Relaxed crystal structures

Mn3Fe2Ge3O12 (Ia-3d), relaxed in r2SCAN+U:
{"group": "Ia-3d", "cell": {"a": 12.104}, "sites": [["Mn", "24c", 0.125, 0, 0.25], ["Fe", "16a", 0, 0, 0], ["Ge", "24d", 0.375, 0, 0.25], ["O", "96h", 0.0304, 0.0544, 0.6539]]}

Mn3Cr2Ge3O12 (Ia-3d), relaxed in r2SCAN+U:
{"group": "Ia-3d", "cell": {"a": 12.048}, "sites": [["Mn", "24c", 0.125, 0, 0.25], ["Cr", "16a", 0, 0, 0], ["Ge", "24d", 0.375, 0, 0.25], ["O", "96h", 0.03, 0.0532, 0.6527]]}

Ca3Mn2Si3O12 (I41/a), relaxed in r2SCAN+U:
{"group": "I4_1/a", "origin": 2, "cell": {"a": 12.058, "c": 12.099}, "sites": [["Ca", "8e", 0, 0.25, 0.3726], ["Ca", "16f", 0.1251, 0.0025, 0.7502], ["Mn", "8c", 0, 0, 0], ["Mn", "8d", 0, 0, 0.5], ["Si", "4a", 0, 0.25, 0.125], ["Si", "4b", 0, 0.25, 0.625], ["Si", "16f", 0.1251, 0.4959, 0.7588], ["O", "16f", 0.0377, 0.4478, 0.8534], ["O", "16f", 0.0411, 0.0469, 0.3337], ["O", "16f", 0.0447, 0.1528, 0.0407], ["O", "16f", 0.0501, 0.3434, 0.5386], ["O", "16f", 0.1472, 0.0424, 0.5418], ["O", "16f", 0.1658, 0.4638, 0.0583]]}
